Relaxed structures: amorphous SiO2/HfO2 with an oxide layer of 50% Ta and 50% Zr

Each slab has the added oxide between SiO2 below and HfO2 above. Learned potentials melted, quenched and relaxed it. DFT then relaxed only its middle, for up to 12 steps.

A slab (Hf24O114Si24Ta4Zr4), relaxed in r2SCAN:
170
Lattice="10.5 0 0 0 10.5 0 0 0 30" pbc="T T F"
O 7.592 0.254 5.5
O 5.003 0.852 5.49
O 8.409 8.034 5.505
O 10.147 10.115 5.726
O 2.281 0.068 5.776
O 4.732 4.597 5.94
O 7.334 5.437 5.877
O 6.743 2.852 6.045
Si 8.635 9.6 6.027
Si 6.46 1.243 6.16
O 3.147 2.494 6.243
O 2.041 4.934 6.213
Si 3.574 0.929 6.288
O 9.927 5.965 6.31
Si 8.407 6.592 6.336
Si 6.264 4.363 6.495
Si 3.355 4.049 6.628
Si 0.918 10.482 6.674
Si 0.693 5.272 7.081
O 0.814 1.424 7.397
O 8.428 9.501 7.637
O 0.218 3.897 7.746
O 3.861 0.274 7.764
O 6.341 0.931 7.753
O 7.872 6.981 7.828
O 5.873 8.886 7.944
O 0.94 9.397 7.878
O 6.105 4.55 8.127
O 3.555 4.084 8.254
O 1.153 6.205 8.309
Si 7.405 8.448 8.332
Si 5.293 10.36 8.405
Si 0.314 2.493 8.487
O 9.287 2.164 8.88
Si 4.897 4.13 9.168
Si 1.651 8.931 9.306
O 3.078 8.039 9.388
O 1.269 2.662 9.775
O 4.63 5.621 9.903
Si 0.825 6.41 9.878
O 7.59 8.298 9.921
O 5.193 0.035 9.975
O 0.516 7.992 10.001
O 5.089 2.998 10.245
O 1.837 10.194 10.312
Si 8.753 1.683 10.363
Si 3.588 6.764 10.384
O 8.238 0.163 10.498
O 10.11 5.555 10.508
O 2.165 6.038 10.72
O 7.569 2.667 10.819
Si 7.828 9.257 11.18
O 9.987 1.755 11.413
Si 0.926 2.497 11.351
Si 6.113 2.801 11.503
Si 5.203 10.487 11.58
O 4.244 7.412 11.721
Si 2.233 0.017 11.858
O 6.345 9.389 11.935
O 2.089 1.632 12.043
Si 10.138 5.033 12.043
O 5.657 1.409 12.183
O 0.773 3.877 12.153
O 3.765 10.118 12.15
O 8.608 8.684 12.448
O 6.011 3.939 12.612
O 8.694 4.627 12.578
O 1.321 9.863 13.005
O 0.158 6.17 13.084
O 6.477 6.616 13.078
Si 4.893 7.096 13.178
O 3.949 5.935 13.842
Zr 7.24 4.853 13.881
Zr 7.269 8.557 14.001
O 6.962 0.05 14.218
O 5.2 8.34 14.165
Si 10.106 6.16 14.602
Zr 0.767 0.04 14.78
O 8.659 6.905 14.775
O 10.409 1.815 14.945
O 7.385 3.067 14.86
O 9.478 9.662 15.122
Hf 2.71 5.428 15.233
O 9.68 4.717 15.252
Ta 6.742 1.438 15.385
O 0.963 6.642 15.368
O 2.067 3.549 15.484
O 6.503 5.704 15.917
O 2.353 0.855 15.963
O 5.014 1.661 15.97
Zr 0.176 3.218 16.279
O 7.338 8.587 16.337
O 1.384 9.091 16.299
O 4.133 4.46 16.494
O 3.206 6.906 16.534
O 7.776 0.844 16.794
Hf 3.477 2.536 16.876
Hf 7.922 6.681 16.922
Ta 8.82 9.678 16.909
Hf 4.874 6.108 17.315
O 9.71 7.873 17.346
O 10.424 0.428 17.388
Hf 1.208 7.287 17.412
O 0.789 5.164 17.485
Ta 1.845 10.45 17.632
O 1.709 2.385 17.918
O 9.526 3.004 18.036
O 3.606 0.383 18.247
O 6.447 6.861 18.355
O 8.571 5.635 18.487
O 2.19 8.735 18.625
O 8.645 10.004 18.827
O 4.091 2.916 18.887
O 3.733 6.072 18.948
Hf 10.153 4.643 19.188
Hf 9.908 1.331 19.287
O 1.29 0.573 19.631
O 0.959 6.356 19.649
O 5.513 9.298 19.853
O 6.502 1.319 19.977
Hf 2.322 2.438 19.959
Hf 3.681 9.754 19.957
O 0.427 3.027 20.16
Hf 7.43 6.086 20.229
O 6.108 4.585 20.273
Ta 2.635 6.203 20.416
Hf 7.352 9.911 20.37
Hf 5.433 2.761 20.491
O 8.097 7.975 20.749
O 8.893 4.824 20.81
O 8.868 0.883 20.889
O 3.708 1.149 20.855
O 3.081 4.371 20.851
O 3.348 7.909 20.884
O 2.092 2.741 22.48
O 7.341 2.745 22.491
O 2.089 6.245 22.484
O 7.337 6.247 22.497
O 2.088 9.736 22.48
O 7.335 9.74 22.493
O 4.621 2.74 22.681
O 9.868 2.742 22.685
O 4.619 6.241 22.678
O 9.865 6.242 22.685
O 4.617 9.738 22.686
O 9.864 9.738 22.689
Hf 3.507 0.989 22.963
Hf 8.756 0.99 22.975
Hf 3.505 4.49 22.963
Hf 8.753 4.491 22.977
Hf 3.502 7.989 22.966
Hf 8.749 7.99 22.979
Hf 0.846 2.738 24.068
Hf 6.09 2.739 24.075
Hf 0.84 6.239 24.071
Hf 6.085 6.239 24.078
Hf 0.844 9.736 24.07
Hf 6.089 9.738 24.078
O 2.139 0.987 24.434
O 7.385 0.992 24.446
O 2.139 4.486 24.437
O 2.139 7.992 24.444
O 4.943 0.991 24.497
O 10.198 0.99 24.497
O 4.942 4.492 24.494
O 7.385 4.487 24.452
O 10.198 4.492 24.499
O 4.942 7.986 24.497
O 7.385 7.994 24.457
O 10.196 7.987 24.501

A slab (Hf24O114Si24Ta4Zr4), relaxed in r2SCAN:
170
Lattice="10.5 0 0 0 10.5 0 0 0 30" pbc="T T F"
O 1.678 7.81 5.376
O 2.26 10.498 5.608
O 1.025 2.388 5.818
O 9.948 6.637 5.841
O 1.518 5.007 5.873
O 4.038 8.484 6.028
O 7.526 5.428 6.147
Si 2.509 8.99 6.134
Si 1.042 6.544 6.157
Si 2.102 1.363 6.484
O 3.497 2.172 6.473
O 5.747 3.474 6.548
O 5.216 6.1 6.508
O 5.687 0.768 6.634
Si 0.705 3.779 6.593
O 9.637 4.157 6.567
Si 9.001 5.64 6.695
Si 6.244 4.941 6.994
Si 4.938 7.596 7.036
Si 4.978 2.168 7.088
O 6.199 8.6 7.308
O 2.074 9.091 7.686
O 1.365 6.654 7.756
Si 6.011 10.142 7.775
O 1.629 1.094 8.032
O 0.963 3.523 8.195
O 8.922 6.267 8.187
O 7.383 0.137 8.443
O 4.189 7.248 8.404
O 9.574 1.588 8.492
O 6.573 4.87 8.601
O 4.911 2.234 8.731
Si 1.471 7.997 8.682
Si 0.591 2.062 8.835
O 4.709 10.22 8.801
O 10.448 8.305 9.109
Si 8.236 1.189 9.311
O 7.477 2.576 9.487
Si 9.483 7.058 9.472
Si 4.617 1.012 9.771
Si 6.989 4.026 9.92
Si 3.886 7.353 10.004
O 2.328 7.796 10.025
O 10.337 5.998 10.395
O 8.304 7.7 10.388
O 0.643 2.128 10.452
O 8.616 0.454 10.673
O 3.281 1.194 10.671
O 4.133 5.924 10.677
O 8.176 4.686 10.779
O 5.805 0.858 10.859
O 5.763 3.897 10.936
O 4.694 8.385 10.951
O 3.249 3.682 11.5
Si 9.498 5.203 11.535
Si 4.519 4.673 11.598
Si 3.21 2.159 12
Si 0.357 2.395 12.027
Si 8.219 7.795 12.012
O 10.303 3.94 12.185
Si 8.631 0.344 12.268
Si 5.733 0.793 12.479
O 6.689 7.676 12.46
Si 5.204 8.332 12.504
O 8.994 6.425 12.554
O 8.797 9.235 12.572
O 9.861 1.307 12.729
O 1.782 2.068 12.773
O 7.282 0.984 12.941
O 4.523 1.808 12.926
O 5.292 9.855 13.022
O 4.849 4.957 13.14
O 4.281 7.589 13.565
O 2.174 6.071 14.356
Zr 4.172 5.942 14.707
O 8.492 3.459 14.785
O 9.835 5.89 15.02
O 6.364 6.543 15.052
Ta 0.857 6.947 15.343
Hf 8.043 5.299 15.437
O 10.228 8.556 15.442
O 3.748 3.963 15.603
O 2.279 8.468 15.615
O 3.306 0.908 16.171
O 7.533 9.171 16.226
O 0.973 2.841 16.402
Zr 9.36 2.768 16.39
Ta 2.821 2.684 16.484
Ta 6.257 7.859 16.523
O 4.746 9.158 16.749
O 4.63 6.518 16.869
Zr 9.447 9.475 16.925
Ta 2.895 9.554 16.902
O 8.59 0.995 16.968
O 1.152 6.32 17.015
O 7.873 6.724 16.977
O 8.38 4.276 17.168
O 0.978 10.389 17.253
O 3.246 2.734 18.351
O 2.642 8.166 18.43
O 9.803 7.925 18.507
O 6.295 7.805 18.556
O 9.835 2.438 18.704
O 6.313 2.483 18.77
O 2.945 0.167 18.867
O 6.294 5.271 18.907
O 2.827 5.411 18.922
Zr 8.12 6.348 18.934
Hf 4.613 6.43 18.892
O 6.308 10.489 18.901
Hf 0.89 1.042 18.986
O 9.933 5.339 19.009
Hf 1.093 6.524 19.001
O 9.649 10.406 18.977
Hf 7.991 1.258 19.087
Hf 4.694 1.288 19.221
O 1.257 2.656 20.262
Hf 6.364 3.847 20.342
Hf 9.897 3.804 20.32
Hf 2.866 3.924 20.33
O 4.499 7.915 20.344
Hf 6.311 9.042 20.3
Hf 2.823 9.119 20.297
O 8.039 7.833 20.435
Hf 9.758 8.96 20.371
O 1.082 7.917 20.507
O 4.54 2.642 20.633
O 8.129 2.645 20.553
O 1.051 10.434 20.702
O 1.135 5.147 20.812
O 8.089 5.113 20.765
O 4.598 5.169 20.773
O 4.587 10.415 20.798
O 8.019 10.389 20.797
O 2.832 9.251 22.441
O 6.329 9.254 22.442
O 9.832 9.257 22.44
O 2.83 4.001 22.452
O 6.332 4.001 22.453
O 9.833 4.003 22.455
O 2.831 1.278 22.636
O 6.331 1.278 22.639
O 9.831 1.282 22.637
O 2.832 6.525 22.647
O 6.333 6.526 22.645
O 9.832 6.528 22.635
Hf 1.081 0.163 22.923
Hf 4.58 0.162 22.922
Hf 8.082 0.164 22.922
Hf 1.081 5.411 22.936
Hf 4.582 5.411 22.937
Hf 8.082 5.41 22.937
Hf 2.832 2.744 24.032
Hf 6.332 2.744 24.034
Hf 9.832 2.744 24.035
Hf 2.832 8 24.028
Hf 6.333 8 24.028
Hf 9.832 7.998 24.022
O 1.083 4.037 24.408
O 4.58 4.037 24.406
O 8.081 4.037 24.41
O 1.08 9.29 24.394
O 4.58 9.291 24.395
O 8.078 9.29 24.391
O 1.081 1.594 24.454
O 4.58 1.595 24.452
O 8.081 1.595 24.456
O 1.077 6.85 24.457
O 4.582 6.85 24.46
O 8.085 6.851 24.457

A slab (Hf24O114Si24Ta4Zr4), relaxed in r2SCAN:
170
Lattice="10.5 0 0 0 10.5 0 0 0 30" pbc="T T F"
O 0.426 2.668 5.413
O 3.056 2.138 5.535
O 5.72 2.302 5.478
O 8.345 2.953 5.566
O 6.562 4.777 6.044
Si 6.883 3.196 6.173
Si 4.426 1.811 6.326
Si 9.728 3.36 6.274
Si 1.737 2.535 6.369
O 10.031 4.957 6.399
O 4.343 6.039 6.368
O 3.531 8.483 6.447
O 1.696 6.511 6.547
O 4.562 0.267 6.703
Si 3.181 6.99 6.948
O 1.871 3.975 7.138
Si 5.746 5.693 7.093
Si 0.891 5.282 7.239
O 1.403 1.349 7.445
O 6.633 6.939 7.581
Si 4.098 9.515 7.569
O 4.299 2.592 7.749
O 6.863 2.815 7.768
O 9.836 2.84 7.828
O 9.449 0.381 8.303
Si 0.095 1.511 8.401
O 5.412 4.876 8.454
O 5.341 8.984 8.459
Si 5.512 3.273 8.568
O 3.284 7.019 8.583
O 7.892 8.933 8.63
O 2.936 9.624 8.721
O 0.522 5.616 8.777
Si 6.588 8.017 8.785
Si 8.65 10.057 9.464
Si 2.784 8.24 9.562
O 0.552 1.906 9.891
O 1.267 7.865 9.951
O 5.682 2.904 10.113
Si 0.637 6.382 10.195
O 6.438 7.213 10.156
O 7.833 0.683 10.304
O 9.264 9.152 10.653
O 9.691 6.619 10.863
O 3.679 8.337 10.88
O 1.45 5.612 11.375
Si 0.785 1.875 11.484
Si 6.063 3.394 11.608
Si 6.518 6.603 11.643
O 6.528 4.962 11.658
Si 9.204 7.914 11.703
O 0.669 0.301 11.842
Si 7.579 0.821 11.897
O 2.248 2.446 11.867
O 7.287 2.424 12.167
O 10.145 2.728 12.299
O 7.798 7.36 12.311
O 6.319 10.369 12.264
Si 3.92 8.003 12.431
O 4.771 3.008 12.462
O 5.233 7.061 12.5
O 8.782 0.316 12.873
Si 1.929 5.818 12.928
O 10.134 8.532 12.898
Si 3.248 3.07 12.983
O 2.659 7.254 13.067
Si 10.307 10.154 13.057
O 2.969 4.636 13.198
O 4.113 9.395 13.237
Si 5.508 10.077 13.649
Ta 9.266 3.118 14.011
O 0.853 5.795 14.148
O 8.229 4.649 14.188
O 0.582 0.165 14.355
O 5.564 1.001 14.439
O 3.106 2.291 14.397
O 6.279 9.205 14.78
O 8.284 1.914 14.964
O 0.305 3.099 15.027
O 5.507 3.883 15.128
Ta 6.729 5.389 15.379
O 5.357 6.648 15.449
Zr 7.375 0.228 15.732
Zr 1.351 1.452 15.667
O 9.025 9.643 15.661
Zr 4.755 2.218 15.827
O 7.982 6.958 15.773
Ta 1.089 6.087 16.053
O 0.293 7.763 16.323
O 3.686 9.279 16.633
O 2.802 5.635 16.677
O 3.12 1.456 16.84
Zr 5.282 8.223 16.753
Ta 8.954 8.166 16.805
O 10.373 5.102 16.912
O 6.163 1.255 17.027
O 7.007 4.848 17.043
O 0.338 0.974 17.186
O 7.091 9.238 17.282
O 5.144 6.803 18.347
Hf 3.269 10.456 18.381
O 8.551 6.711 18.479
O 9.314 9.055 18.534
O 1.442 6.63 18.645
O 4.986 4.234 18.731
Hf 3.205 5.417 18.707
O 1.59 9.322 18.678
O 5.04 9.342 18.724
O 8.485 1.064 18.817
O 1.569 4.118 18.771
O 8.563 4.144 18.937
Hf 10.491 0.234 19.038
Hf 6.57 0.317 19.04
Hf 6.842 5.393 18.985
Hf 10.281 5.363 19.035
O 4.671 1.278 19.255
O 1.962 1.2 19.392
Hf 1.578 8.016 20.205
Hf 5.022 7.986 20.234
Hf 8.633 8.028 20.213
Hf 8.54 2.652 20.258
Hf 1.481 2.857 20.318
Hf 5.097 2.935 20.286
O 3.368 6.742 20.263
O 6.821 6.902 20.382
O 6.76 1.702 20.511
O 10.28 1.667 20.479
O 10.251 6.833 20.483
O 6.917 9.437 20.569
O 3.296 3.881 20.716
O 6.744 4.188 20.703
O 10.349 4.151 20.736
O 3.33 9.287 20.686
O 10.366 9.388 20.744
O 1.571 2.958 22.382
O 5.073 2.958 22.378
O 8.58 2.956 22.382
O 1.57 8.209 22.371
O 5.072 8.21 22.372
O 8.576 8.205 22.373
O 1.57 0.236 22.565
O 5.074 0.236 22.567
O 8.573 0.233 22.563
O 1.568 5.483 22.573
O 5.07 5.482 22.575
O 8.573 5.482 22.574
Hf 3.318 4.369 22.864
Hf 6.821 4.37 22.865
Hf 10.32 4.365 22.868
Hf 3.32 9.622 22.852
Hf 6.822 9.619 22.855
Hf 10.322 9.616 22.851
Hf 1.57 1.701 23.961
Hf 5.073 1.705 23.96
Hf 8.574 1.698 23.961
Hf 1.569 6.957 23.957
Hf 5.069 6.958 23.958
Hf 8.572 6.955 23.96
O 3.323 2.995 24.335
O 6.82 2.996 24.335
O 10.322 2.993 24.343
O 3.318 8.249 24.324
O 10.321 8.248 24.329
O 6.817 8.25 24.33
O 10.32 0.549 24.381
O 3.321 0.554 24.38
O 6.826 0.554 24.384
O 3.318 5.808 24.388
O 6.821 5.81 24.387
O 10.319 5.806 24.391

A slab (Hf24O114Si24Ta4Zr4), relaxed in r2SCAN:
170
Lattice="10.5 0 0 0 10.5 0 0 0 30" pbc="T T F"
O 8.34 2.939 5.388
O 9.342 5.638 5.627
O 2.795 9.296 5.818
O 4.373 0.968 5.976
O 0.444 3.66 5.986
O 0.24 7.899 5.952
Si 9.357 4.074 6.074
O 2.63 5.498 6.093
O 7.881 7.636 6.348
O 5.598 9.187 6.398
O 5.832 3.13 6.516
Si 9.432 7.019 6.495
Si 4.148 9.952 6.524
O 2.979 3.093 6.593
Si 1.805 4.212 6.718
O 5.072 6.774 6.686
Si 1.552 8.604 6.691
Si 4.413 2.364 6.824
Si 7.42 2.819 6.796
Si 6.339 7.835 6.963
Si 3.541 6.37 7.141
O 8.438 3.956 7.472
O 2.469 7.542 7.556
O 0.802 9.751 7.555
O 7.462 1.465 7.729
O 9.897 6.681 8.035
O 3.784 10.035 8.116
O 1.189 4.68 8.175
O 4.423 2.023 8.413
O 3.766 5.393 8.415
O 6.7 7.83 8.54
Si 0.62 0.262 8.794
O 9.77 1.144 8.78
O 1.883 1.278 8.794
Si 3.447 0.871 8.977
Si 0.252 5.694 9.036
Si 8.202 1.289 9.184
O 7.467 5.61 9.578
O 8.063 2.775 9.83
O 1.035 6.87 9.802
Si 6.74 7.02 9.906
Si 4.196 5.503 10.043
O 0.56 9.678 10.038
O 7.784 0.06 10.127
O 9.826 4.797 10.06
Si 8.262 4.342 10.232
O 5.195 6.754 10.281
O 3.846 0.627 10.495
O 5.004 4.169 10.506
Si 0.855 8.221 10.683
O 7.454 8.006 10.974
O 3.037 5.756 11.17
Si 7.412 9.578 11.4
O 2.281 8.313 11.451
Si 4.904 0.715 11.701
O 5.857 2.029 11.653
Si 5.937 3.642 11.741
O 7.465 4.251 11.68
O 10.183 7.792 11.738
O 5.877 9.931 11.751
Si 2.762 6.972 12.248
O 8.376 9.81 12.678
O 3.965 0.739 12.999
O 4.047 7.336 13.124
O 5.395 4.146 13.167
O 1.467 6.619 13.246
Si 10.497 7.353 13.275
O 9.385 6.385 13.977
Si 9.278 9.92 14.038
O 9.953 0.879 14.126
O 10.47 8.775 14.081
O 8.271 3.701 14.711
Si 4.922 4.033 14.705
O 6.444 6.662 14.733
Ta 4.028 0.685 14.878
O 3.824 5.229 14.896
O 5.784 10.411 14.883
O 4.292 2.583 15
Ta 7.956 5.529 14.957
Zr 4.468 7.32 15.036
O 2.079 0.612 15.082
O 3.519 9.199 15.208
O 8.4 9.603 15.379
Hf 0.532 1.842 15.471
O 1.348 3.689 15.458
O 6.134 4.258 15.753
O 2.63 7.069 16.155
Ta 2.249 5.175 16.318
Zr 6.78 9.878 16.443
O 9.404 2.049 16.668
Hf 7.71 3.223 16.691
O 8.394 5.275 16.749
Zr 2.144 9.544 16.666
O 5.496 8.266 16.809
O 3.983 0.709 16.943
O 6.758 1.395 16.973
O 0.889 0.691 17.205
O 3.564 4.516 17.375
O 0.43 8.521 17.441
O 0.876 5.391 17.633
Hf 5.189 1.52 18.318
O 6.249 3.404 18.375
O 3.078 9.316 18.505
O 8.593 9.9 18.544
Zr 9.928 1.312 18.567
O 5.914 10.055 18.626
O 8.716 3.21 18.68
O 6.178 6.42 18.685
Hf 4.963 8.159 18.766
O 3.643 6.573 18.875
Hf 4.839 4.826 19.006
Hf 10.1 4.753 18.996
O 9.17 6.692 18.982
Ta 9.991 8.498 19.012
O 0.706 2.758 19.185
O 3.907 2.884 19.156
O 0.397 10.287 19.652
O 6.203 1.421 20.221
O 0.976 7.97 20.162
Hf 7.328 10.114 20.244
Hf 2.333 3.084 20.304
Hf 7.388 3.102 20.276
O 1.07 4.953 20.338
Hf 7.46 6.545 20.264
Hf 2.236 9.84 20.286
Hf 2.343 6.524 20.359
O 6.284 8.29 20.37
O 8.736 1.297 20.615
O 6.264 4.779 20.586
O 2.979 1.163 20.727
O 8.803 4.786 20.735
O 3.56 4.793 20.767
O 3.524 8.289 20.825
O 8.756 8.438 20.758
O 2.322 3.034 22.419
O 7.574 3.034 22.409
O 2.323 6.533 22.42
O 7.574 6.534 22.409
O 2.322 10.036 22.42
O 7.573 10.035 22.41
O 4.848 3.03 22.615
O 10.101 3.031 22.61
O 4.848 6.529 22.613
O 10.101 6.531 22.608
O 4.848 10.03 22.615
O 10.1 10.029 22.611
Hf 3.735 1.28 22.907
Hf 8.987 1.28 22.895
Hf 3.735 4.779 22.906
Hf 8.987 4.78 22.894
Hf 3.736 8.279 22.905
Hf 8.988 8.28 22.894
Hf 1.07 3.029 24.002
Hf 6.324 3.029 23.996
Hf 1.069 6.529 24.002
Hf 6.324 6.528 23.995
Hf 1.07 10.029 24.002
Hf 6.324 10.028 23.997
O 2.364 1.283 24.379
O 5.177 1.279 24.428
O 7.617 1.282 24.367
O 10.423 1.28 24.422
O 2.364 4.78 24.378
O 5.177 4.779 24.427
O 7.617 4.782 24.365
O 10.423 4.781 24.424
O 2.365 8.282 24.376
O 5.176 8.278 24.427
O 7.616 8.281 24.364
O 10.422 8.278 24.424

A slab (Hf24O114Si24Ta4Zr4), relaxed in r2SCAN:
170
Lattice="10.5 0 0 0 10.5 0 0 0 29" pbc="T T F"
O 9.453 3.037 5.045
O 6.88 1.986 5.056
O 0.9 5.006 5.149
O 8.8 5.603 5.27
O 7.811 8.13 5.291
O 8.746 0.333 5.429
O 3.539 5.602 5.447
O 6.226 5.941 5.549
Si 8.409 1.913 5.632
O 4.389 0.881 5.708
Si 9.922 4.499 5.666
O 1.839 7.519 5.66
O 4.967 3.49 5.755
Si 2.026 5.938 5.913
Si 7.684 6.596 5.892
Si 5.539 1.998 5.979
O 10.185 8.838 5.978
Si 8.664 9.329 6.039
O 2.057 10.131 5.96
Si 4.941 5.082 6.066
Si 1.22 8.806 6.402
Si 3.386 0.126 6.75
O 8.416 2.32 7.203
O 10.035 4.465 7.295
O 3.985 9.291 7.436
O 5.978 1.661 7.524
O 1.813 5.718 7.514
O 7.998 6.759 7.507
O 8.048 9.364 7.559
O 4.933 5.23 7.669
O 3.024 1.074 7.993
O 1.264 8.725 8.024
O 1.68 3.224 8.092
Si 0.859 4.606 8.209
O 5.887 7.891 8.218
Si 7.259 2.281 8.318
Si 7.469 8.053 8.359
Si 4.512 8.521 8.737
Si 2.812 2.387 8.863
O 6.767 3.709 8.903
Si 5.284 4.363 8.983
O 4.176 3.198 9.123
O 10.137 10.347 9.18
O 7.864 1.362 9.492
Si 0.731 9.168 9.481
O 3.675 7.432 9.594
O 4.889 9.792 9.747
O 0.432 4.873 9.759
O 7.85 7.993 9.893
Si 9.145 0.66 10.171
O 5.225 5.373 10.247
O 2.215 2.029 10.303
O 2.001 9.815 10.285
O 0.147 8.066 10.502
Si 3.978 6.287 10.716
O 2.708 5.302 10.837
O 10.067 1.798 10.866
Si 1.19 4.92 11.188
O 8.569 10.091 11.237
Si 7.719 8.708 11.332
Si 5.229 10.171 11.286
Si 1.062 2.019 11.422
O 5.912 1.059 11.719
O 6.202 8.961 11.775
Si 2.302 10.011 11.856
O 1.107 3.522 12.049
O 4.241 6.893 12.192
O 3.867 10.105 12.165
O 0.602 5.877 12.348
O 1.516 0.83 12.421
O 8.413 7.8 12.439
Zr 10.345 7.808 12.516
O 1.781 8.717 12.685
O 8.665 1.139 13.395
O 6.732 3.674 13.414
Zr 6.785 1.681 13.455
O 6.466 6.297 13.83
Ta 4.579 6.744 14.053
O 10.321 9.517 14.064
Si 6.524 4.828 14.495
Zr 0.904 5.053 14.496
O 10.372 6.948 14.473
O 2.678 6.754 14.582
O 6.835 10.329 14.597
O 2.531 3.931 14.805
Zr 1.81 8.687 14.817
O 4.822 1.754 14.861
O 9.842 3.85 14.861
O 4.926 8.31 14.873
Ta 8.887 10.465 14.925
O 4.894 4.88 14.973
O 3.026 10.044 15.344
O 7.42 2.093 15.515
Hf 5.027 10.252 15.593
Ta 3.899 3.111 15.824
O 7.403 4.729 15.846
O 9.722 1.199 16.112
O 8.674 8.93 16.085
Ta 8.828 2.979 16.22
O 0.665 5.524 16.432
Hf 9.641 7.244 16.392
O 0.92 8.379 16.544
O 2.648 2.109 16.702
O 4.872 3.633 17.484
O 5.27 10.434 17.478
O 8.186 6.473 17.612
O 5.385 6.663 17.818
O 10.42 3.256 17.878
O 7.906 3.407 17.871
Hf 6.681 5.148 17.941
O 10.457 7.018 18.32
O 0.57 10.427 18.262
Hf 1.439 1.77 18.362
Hf 1.113 5.152 18.355
Hf 1.437 8.526 18.517
O 2.475 6.582 18.771
O 2.363 3.71 18.949
O 3.306 8.95 18.949
O 3.15 1.302 19.276
Hf 4.372 7.064 19.412
Hf 4.7 10.407 19.395
O 8.287 1.433 19.549
Hf 4.248 3.207 19.501
O 8.322 8.726 19.454
Hf 9.088 3.241 19.581
Hf 8.925 6.848 19.63
Hf 9.421 10.351 19.618
O 7.822 5.108 19.722
O 5.149 5.059 19.872
O 5.516 1.714 20.026
O 10.463 5.075 19.99
O 0.259 1.792 20.059
O 5.519 8.634 20.072
O 0.345 8.701 20.142
O 4.252 3.389 21.685
O 9.501 3.384 21.677
O 4.252 6.889 21.684
O 9.5 6.887 21.677
O 4.253 10.391 21.684
O 9.502 10.389 21.681
O 1.532 3.39 21.872
O 6.781 3.391 21.878
O 1.531 6.888 21.877
O 6.781 6.892 21.884
O 1.533 10.387 21.875
O 6.782 10.393 21.879
Hf 0.417 1.638 22.158
Hf 5.666 1.641 22.168
Hf 0.419 5.137 22.159
Hf 5.669 5.141 22.169
Hf 0.419 8.638 22.16
Hf 5.67 8.642 22.167
Hf 3.003 3.388 23.267
Hf 8.257 3.388 23.265
Hf 3.005 6.887 23.268
Hf 8.259 6.889 23.268
Hf 3.005 10.388 23.267
Hf 8.256 10.391 23.267
O 4.302 1.638 23.644
O 9.555 1.639 23.637
O 4.303 5.14 23.643
O 9.555 5.136 23.634
O 4.303 8.638 23.64
O 9.555 8.634 23.636
O 1.86 1.641 23.683
O 7.111 1.642 23.692
O 1.86 5.138 23.689
O 7.113 5.139 23.695
O 1.86 8.639 23.69
O 7.113 8.645 23.694
